Relaxed structures from a DFT study of HfCp(NMe2)3 adsorbed on bare anatase TiO2(101)

They can include metastable forms and reference structures, such as a clean host or a free molecule. Learned potentials proposed many of the starting structures, and made any amorphous part.

A slab (C11H23HfN3O160Ti80), relaxed in r2SCAN+rVV10 with the first 60 atoms held:
278
Lattice="15.2732 0 0 -6.3596 12.6643 0 0 0 37" pbc="T T F"
O 1.022 1.132 5
O 8.659 1.132 5
O -1.777 3.665 5
O 5.859 3.665 5
O 3.06 6.198 5
O 10.697 6.198 5
O 0.261 8.731 5
O 7.897 8.731 5
O -2.538 11.264 5
O 5.098 11.264 5
O 3.832 1.424 5.66
O 11.469 1.424 5.66
O 1.033 3.957 5.66
O 8.669 3.957 5.66
O -1.767 6.49 5.66
O 5.87 6.49 5.66
O 3.071 9.023 5.66
O 10.707 9.023 5.66
O 0.272 11.556 5.66
O 7.908 11.556 5.66
Ti 2.092 2.314 5.878
Ti 9.729 2.314 5.878
Ti -0.707 4.847 5.878
Ti 6.929 4.847 5.878
Ti -3.506 7.38 5.878
Ti 4.13 7.38 5.878
Ti 1.331 9.913 5.878
Ti 8.968 9.913 5.878
Ti -1.468 12.445 5.878
Ti 6.168 12.445 5.878
Ti 0.23 0.257 6.408
Ti 7.866 0.257 6.408
O 6.208 1.238 6.402
O 13.845 1.238 6.402
Ti 5.067 2.79 6.408
Ti 12.704 2.79 6.408
O 3.409 3.77 6.402
O 11.046 3.77 6.402
Ti 2.268 5.323 6.408
Ti 9.905 5.323 6.408
O 0.61 6.303 6.402
O 8.247 6.303 6.402
Ti -0.531 7.856 6.408
Ti 7.105 7.856 6.408
O -2.189 8.836 6.402
O 5.447 8.836 6.402
Ti -3.331 10.389 6.408
Ti 4.306 10.389 6.408
O -4.988 11.369 6.402
O 2.648 11.369 6.402
O 1.455 1.611 7.378
O 9.092 1.611 7.378
O -1.344 4.144 7.378
O 6.293 4.144 7.378
O 3.494 6.676 7.378
O 11.13 6.676 7.378
O 0.694 9.209 7.378
O 8.331 9.209 7.378
O -2.105 11.742 7.378
O 5.532 11.742 7.378
O 4.784 2.469 8.448
O 12.417 2.475 8.446
O 1.984 5.005 8.445
O 9.62 5.005 8.444
O 6.821 7.54 8.446
O 4.017 10.073 8.449
O 8.859 12.605 8.446
O -0.813 7.542 8.45
O -3.614 10.074 8.453
O 1.217 12.597 8.469
Ti 1.12 1.235 9.32
Ti 8.732 1.214 9.321
Ti -1.683 3.767 9.32
Ti 5.956 3.766 9.319
Ti 3.157 6.304 9.32
Ti 10.789 6.303 9.319
Ti 0.357 8.841 9.32
Ti 7.993 8.838 9.32
Ti -2.436 11.364 9.323
Ti 5.191 11.371 9.322
O 2.786 0.263 9.383
O 10.413 0.263 9.389
O -0.015 2.797 9.381
O 7.616 2.791 9.387
O 4.82 5.33 9.385
O 12.459 5.333 9.384
O 2.022 7.867 9.385
O 9.66 7.867 9.387
O -0.775 10.397 9.392
O 6.86 10.399 9.382
O 5.192 0.107 9.938
O 12.824 0.113 9.918
O 2.392 2.642 9.925
O 10.026 2.644 9.919
O -0.407 5.178 9.918
O 7.229 5.175 9.914
O -3.208 7.711 9.921
O 4.429 7.71 9.925
O 1.628 10.243 9.941
O 9.268 10.245 9.923
Ti 4.045 1.657 9.986
Ti 11.673 1.666 9.983
Ti 1.245 4.194 9.979
Ti 8.887 4.185 9.981
Ti -1.555 6.726 9.984
Ti 6.088 6.723 9.982
Ti -4.351 9.262 9.99
Ti 3.287 9.26 9.987
Ti 8.119 11.795 9.983
Ti 0.48 11.785 10.051
O 0.403 0.449 10.843
O 5.239 2.978 10.846
O 12.876 2.981 10.841
O 2.437 5.515 10.84
O 10.073 5.513 10.838
O 7.276 8.052 10.842
O 4.482 10.58 10.845
O 8.03 0.446 10.864
O -0.363 8.061 10.851
O -3.141 10.576 10.854
O 3.768 1.327 11.949
O 11.399 1.347 11.947
O 0.96 3.879 11.944
O 8.594 3.879 11.946
O -1.83 6.415 11.941
O 5.81 6.408 11.943
O 7.838 11.478 11.947
O 2.997 8.955 11.952
O 10.645 8.953 11.951
O 0.191 11.464 12.024
Ti 0.121 0.134 12.806
Ti 7.72 0.096 12.83
Ti 4.96 2.662 12.802
Ti 12.592 2.661 12.806
Ti 2.159 5.199 12.8
Ti 9.785 5.199 12.802
Ti 6.991 7.737 12.804
Ti -0.639 7.751 12.796
Ti -3.422 10.267 12.814
Ti 4.191 10.276 12.81
O 6.604 1.672 12.894
O 14.247 1.681 12.867
O 3.808 4.212 12.867
O 11.446 4.214 12.858
O 1.012 6.757 12.87
O 8.647 6.753 12.866
O -1.779 9.285 12.925
O 5.844 9.282 12.877
O -4.577 11.813 12.867
O 3.046 11.817 12.874
O 1.381 1.528 13.407
O 9.019 1.534 13.409
O -1.42 4.06 13.406
O 6.215 4.056 13.406
Ti -2.562 5.617 13.448
O 3.426 6.597 13.375
O 11.054 6.597 13.385
O 8.256 9.131 13.407
O 5.455 11.665 13.404
Ti 3.045 0.553 13.472
Ti 10.668 0.568 13.468
Ti 0.248 3.093 13.467
Ti 7.893 3.079 13.471
Ti 5.089 5.618 13.46
Ti 2.289 8.153 13.466
Ti 9.921 8.159 13.461
O 0.614 9.123 13.47
Ti 7.118 10.696 13.468
O -2.175 11.649 13.479
Ti -0.52 10.67 13.668
O 4.206 1.858 14.34
O 11.851 1.859 14.346
O 1.419 4.385 14.339
O 9.06 4.392 14.341
O -1.395 6.922 14.334
O 6.258 6.919 14.34
O 8.292 11.992 14.343
O -4.175 9.45 14.351
O 3.445 9.477 14.355
O 0.691 11.989 14.411
O 2.693 0.187 15.418
O 10.347 0.18 15.411
O -0.092 2.706 15.414
O 7.563 2.726 15.415
O 4.73 5.27 15.399
O 12.367 5.265 15.387
O 2.015 7.746 15.391
O 9.603 7.777 15.401
O 6.784 10.321 15.413
O -0.799 10.345 15.606
Ti -1.633 6.637 16.315
O 5.593 0.568 16.361
O 13.222 0.561 16.391
Ti 3.936 1.542 16.353
Ti 11.561 1.549 16.382
O 2.786 3.084 16.375
O 10.431 3.101 16.391
Ti 1.134 4.053 16.381
Ti 8.774 4.077 16.386
O -0.01 5.604 16.366
O 7.632 5.629 16.38
Ti 5.972 6.605 16.375
O 4.835 8.159 16.387
Ti 3.178 9.134 16.373
Ti -4.471 9.165 16.365
O 9.671 10.707 16.365
Ti 0.338 11.65 16.444
Ti 8.004 11.677 16.382
O -2.785 8.212 16.461
O 2.012 10.672 16.49
Ti -0.74 2.018 16.914
Ti 6.916 2.016 16.907
Ti 4.107 4.546 16.892
Ti 11.759 4.573 16.899
Ti 1.321 7.051 16.865
Ti 8.947 7.084 16.895
Ti 6.15 9.614 16.909
Ti 3.345 12.147 16.907
Ti -4.301 12.173 16.929
O -0.371 7.976 16.981
O 7.983 0.398 17.121
O 5.17 2.922 17.074
O 12.803 2.914 17.13
O 2.362 5.41 17.142
O 10.013 5.451 17.141
O 7.206 7.969 17.125
O 4.412 10.498 17.127
O 0.32 0.373 17.158
O -3.262 10.525 17.227
Ti -1.568 9.56 17.28
O 3.142 0.685 17.786
O 10.771 0.666 17.791
O 0.336 3.191 17.797
O 7.973 3.211 17.793
O 5.179 5.722 17.781
O -2.43 5.751 17.754
O 2.388 8.219 17.775
O 9.978 8.299 17.771
O 7.224 10.793 17.791
O -0.429 10.989 18.034
H 5.773 0.744 18.621
H -3.214 7.612 19.107
N -1.574 8.955 19.246
H -0.95 6.929 19.317
H 2.06 12.253 19.319
H 4.772 1.948 19.429
H 0.374 8.119 19.423
H 2.13 9.542 19.369
H -3.665 9.288 19.454
C 5.547 1.191 19.591
C -2.924 8.517 19.646
C -0.653 7.907 19.715
H 6.443 1.71 19.98
C 1.835 10.192 20.179
C 1.825 11.608 20.154
Hf -0.578 10.893 20.316
N 5.081 0.154 20.479
H -2.924 8.294 20.717
H -0.698 7.841 20.808
H -3.402 11.269 20.861
C 1.383 12.074 21.409
C 1.382 9.786 21.453
H 3.794 1.396 21.6
H 7.611 0.443 21.691
C 4.698 0.785 21.73
H 1.289 8.767 21.796
H -3.883 9.853 21.817
C -3.203 10.713 21.781
N -1.805 10.312 21.869
H 5.491 1.461 22.089
C 1.093 10.951 22.209
H 4.516 0.047 22.507
H -3.477 11.369 22.62
H -2.306 8.699 23.132
C -1.616 9.556 23.086
H -0.603 9.165 23.167
H 0.718 10.983 23.219
H -1.818 10.167 23.981

A slab (C11H23HfN3O160Ti80), relaxed in r2SCAN+rVV10 with the first 60 atoms held:
278
Lattice="15.2732 0 0 -6.3596 12.6643 0 0 0 37" pbc="T T F"
O 1.022 1.132 5
O 8.659 1.132 5
O -1.777 3.665 5
O 5.859 3.665 5
O 3.06 6.198 5
O 10.697 6.198 5
O 0.261 8.731 5
O 7.897 8.731 5
O -2.538 11.264 5
O 5.098 11.264 5
O 3.832 1.424 5.66
O 11.469 1.424 5.66
O 1.033 3.957 5.66
O 8.669 3.957 5.66
O -1.767 6.49 5.66
O 5.87 6.49 5.66
O 3.071 9.023 5.66
O 10.707 9.023 5.66
O 0.272 11.556 5.66
O 7.908 11.556 5.66
Ti 2.092 2.314 5.878
Ti 9.729 2.314 5.878
Ti -0.707 4.847 5.878
Ti 6.929 4.847 5.878
Ti -3.506 7.38 5.878
Ti 4.13 7.38 5.878
Ti 1.331 9.913 5.878
Ti 8.968 9.913 5.878
Ti -1.468 12.445 5.878
Ti 6.168 12.445 5.878
Ti 0.23 0.257 6.408
Ti 7.866 0.257 6.408
O 6.208 1.238 6.402
O 13.845 1.238 6.402
Ti 5.067 2.79 6.408
Ti 12.704 2.79 6.408
O 3.409 3.77 6.402
O 11.046 3.77 6.402
Ti 2.268 5.323 6.408
Ti 9.905 5.323 6.408
O 0.61 6.303 6.402
O 8.247 6.303 6.402
Ti -0.531 7.856 6.408
Ti 7.105 7.856 6.408
O -2.189 8.836 6.402
O 5.447 8.836 6.402
Ti -3.331 10.389 6.408
Ti 4.306 10.389 6.408
O -4.988 11.369 6.402
O 2.648 11.369 6.402
O 1.455 1.611 7.378
O 9.092 1.611 7.378
O -1.344 4.144 7.378
O 6.293 4.144 7.378
O 3.494 6.676 7.378
O 11.13 6.676 7.378
O 0.694 9.209 7.378
O 8.331 9.209 7.378
O -2.105 11.742 7.378
O 5.532 11.742 7.378
O 12.418 2.473 8.448
O 1.984 5.007 8.447
O 9.619 5.006 8.45
O -0.816 7.539 8.449
O -3.615 10.072 8.449
O 4.021 10.071 8.449
O 1.222 12.604 8.449
O 8.858 12.604 8.448
O 4.782 2.472 8.45
O 6.82 7.537 8.451
Ti 1.118 1.235 9.32
Ti 8.752 1.236 9.322
Ti -1.684 3.769 9.321
Ti 5.952 3.767 9.321
Ti 3.157 6.302 9.32
Ti 10.79 6.301 9.322
Ti 0.356 8.834 9.322
Ti 7.99 8.832 9.322
Ti -2.443 11.366 9.322
Ti 5.192 11.367 9.322
O 2.783 0.264 9.385
O 10.42 0.266 9.384
O -0.016 2.798 9.384
O 7.62 2.798 9.386
O 4.822 5.331 9.386
O 12.457 5.331 9.385
O 2.023 7.864 9.385
O 9.658 7.863 9.386
O -0.776 10.397 9.385
O 6.859 10.396 9.385
O 5.19 0.111 9.924
O 12.827 0.112 9.923
O 2.391 2.644 9.921
O 10.027 2.644 9.924
O -0.409 5.178 9.922
O 7.228 5.177 9.927
O -3.208 7.71 9.923
O 4.43 7.71 9.925
O 1.63 10.243 9.926
O 9.266 10.242 9.922
Ti 4.045 1.66 9.992
Ti 11.682 1.661 9.987
Ti 1.246 4.193 9.984
Ti 8.883 4.194 9.99
Ti -1.553 6.728 9.986
Ti 6.085 6.726 9.993
Ti -4.352 9.259 9.987
Ti 3.286 9.26 9.989
Ti 0.487 11.793 9.989
Ti 8.122 11.791 9.985
O 0.404 0.446 10.845
O 8.04 0.449 10.846
O 5.238 2.981 10.847
O 12.873 2.982 10.845
O 2.442 5.514 10.845
O 10.076 5.514 10.847
O -0.359 8.046 10.845
O 7.277 8.046 10.848
O -3.158 10.579 10.846
O 4.478 10.581 10.846
O 0.964 3.877 11.944
O 7.838 11.474 11.949
O 3.76 1.342 11.957
O 11.396 1.345 11.953
O 8.599 3.877 11.956
O -1.839 6.413 11.952
O 5.797 6.409 11.96
O 3.003 8.941 11.955
O 10.636 8.943 11.952
O 0.2 11.479 11.954
Ti 0.12 0.132 12.805
Ti 7.754 0.134 12.812
Ti 4.953 2.662 12.81
Ti 12.588 2.666 12.81
Ti 2.16 5.2 12.803
Ti 9.79 5.197 12.814
Ti -0.642 7.73 12.81
Ti 6.989 7.727 12.816
Ti -3.441 10.263 12.809
Ti 4.192 10.264 12.813
O 6.611 1.683 12.875
O 14.245 1.681 12.867
O 3.811 4.214 12.88
O 11.444 4.214 12.878
O 1.014 6.749 12.872
O 8.646 6.747 12.876
O -1.787 9.28 12.876
O 5.848 9.28 12.873
O -4.588 11.81 12.878
O 3.05 11.814 12.876
O 1.379 1.526 13.413
O 9.016 1.528 13.418
O -1.421 4.062 13.405
O 6.218 4.06 13.417
O 3.418 6.591 13.425
O 11.054 6.594 13.413
O 0.621 9.127 13.407
O 8.255 9.126 13.413
O -2.18 11.657 13.418
O 5.456 11.66 13.415
Ti 3.046 0.554 13.491
Ti 10.683 0.558 13.479
Ti 0.243 3.089 13.463
Ti 7.883 3.091 13.481
Ti -2.552 5.626 13.476
Ti 5.087 5.62 13.492
Ti 2.287 8.156 13.479
Ti 9.921 8.156 13.475
Ti -0.511 10.689 13.477
Ti 7.122 10.687 13.47
O 4.224 1.849 14.349
O 1.414 4.388 14.337
O -1.378 6.917 14.35
O -4.178 9.448 14.348
O 8.29 11.986 14.345
O 11.855 1.854 14.35
O 9.053 4.389 14.354
O 6.257 6.921 14.357
O 3.46 9.453 14.352
O 0.66 11.985 14.351
O 2.713 0.18 15.433
O 10.344 0.184 15.425
O -0.099 2.722 15.401
O 7.545 2.717 15.426
O 4.761 5.241 15.438
O 12.38 5.251 15.422
O 1.939 7.796 15.421
O 9.582 7.782 15.421
O -0.838 10.306 15.42
O 6.787 10.311 15.418
O 5.595 0.555 16.393
O 13.226 0.559 16.393
Ti 3.934 1.535 16.387
Ti 11.57 1.54 16.394
O 2.799 3.093 16.365
O 10.427 3.092 16.398
Ti 1.143 4.074 16.358
Ti 8.768 4.074 16.397
O -0.007 5.623 16.39
O 7.629 5.627 16.405
Ti -1.663 6.599 16.394
Ti 5.968 6.603 16.404
O -2.805 8.149 16.395
O 4.834 8.159 16.399
Ti -4.458 9.141 16.383
Ti 3.175 9.138 16.395
O 2.035 10.69 16.401
O 9.671 10.693 16.389
Ti 0.375 11.669 16.394
Ti 8.016 11.675 16.369
Ti -0.726 2.021 16.905
Ti 6.909 2.012 16.924
Ti 4.11 4.539 16.942
Ti 11.742 4.546 16.919
Ti 1.31 7.079 16.918
Ti 8.949 7.086 16.923
Ti -1.485 9.607 16.916
Ti 6.154 9.617 16.922
Ti 3.351 12.145 16.925
Ti -4.293 12.148 16.951
O 0.33 0.382 17.108
O 7.969 0.369 17.149
O 12.806 2.907 17.138
O 2.374 5.444 17.105
O 10.006 5.439 17.148
O -3.216 10.499 17.118
O 4.411 10.503 17.148
O 5.17 2.896 17.153
O -0.432 7.962 17.152
O 7.208 7.973 17.153
O 3.146 0.681 17.805
O 10.783 0.663 17.803
O 0.357 3.197 17.772
O 7.978 3.197 17.804
O -2.45 5.716 17.805
O 5.176 5.734 17.815
O 2.385 8.256 17.801
O 10.019 8.272 17.798
O -0.423 10.794 17.8
O 7.222 10.809 17.795
H 2.922 3.534 18.954
H -4.602 11.327 19.047
H 13.759 0.761 19.189
H 1.003 5.051 19.486
H 9 11.752 19.522
H -1.439 3.427 19.732
C -5.272 11.573 19.905
C 2.965 3.284 20.034
H 3.353 2.266 20.089
C 13.798 1.238 20.161
H -2.729 12.292 20.183
C 13.797 2.621 20.451
H 3.689 3.966 20.505
C 1.162 4.752 20.535
H -5.278 10.628 20.473
N 1.653 3.396 20.627
N 1.604 0.005 20.667
H 1.878 5.463 20.974
H 0.213 4.868 21.058
C -3.383 12.375 21.064
C 13.777 0.528 21.387
Hf 0.743 1.733 21.394
H 7.411 12.117 21.494
H -3.326 11.421 21.611
H 3.374 0.491 21.715
C 13.784 2.766 21.857
C 13.764 1.472 22.436
H -1.481 3.699 22.401
N 1.598 1.76 23.243
H 2.393 3.695 23.251
H 13.753 1.251 23.493
H -5.406 12.45 23.582
C 2.253 2.851 23.928
C 1.43 0.615 24.114
H 3.242 2.547 24.305
H 2.399 0.251 24.486
H 1.674 3.2 24.797
H 0.812 0.85 24.995

The free adsorbate (C11H23HfN3), relaxed in r2SCAN+rVV10:
38
C11H23HfN3
Hf 0.267 -0.141 0.056
C 1.759 -1.622 1.475
C 1.527 -2.355 0.293
C 2.139 -1.661 -0.781
C 2.757 -0.503 -0.259
C 2.512 -0.47 1.133
H 1.413 -1.877 2.464
H 0.966 -3.275 0.218
H 2.135 -1.959 -1.819
H 3.295 0.241 -0.827
H 2.844 0.293 1.823
C -1.182 1.687 2.177
N -0.839 0.365 1.703
C -1.345 -0.655 2.595
H -2.273 1.809 2.27
H -0.754 1.893 3.171
H -0.82 2.449 1.486
H -1.142 -1.656 2.203
H -0.899 -0.592 3.601
H -2.436 -0.572 2.72
C -2.402 -0.56 -1.14
N -1.063 -1.134 -1.131
C -1.03 -2.316 -1.961
H -3.148 -1.271 -0.754
H -2.448 0.34 -0.522
H -2.71 -0.285 -2.159
H -1.295 -2.081 -3.003
H -0.041 -2.771 -1.965
H -1.751 -3.072 -1.614
C -0.069 2.066 -2.154
N 0.468 1.659 -0.873
C 1.367 2.66 -0.341
H 0.729 2.239 -2.892
H -0.734 1.298 -2.551
H -0.639 3.004 -2.069
H 1.77 2.354 0.629
H 0.853 3.621 -0.187
H 2.219 2.851 -1.013
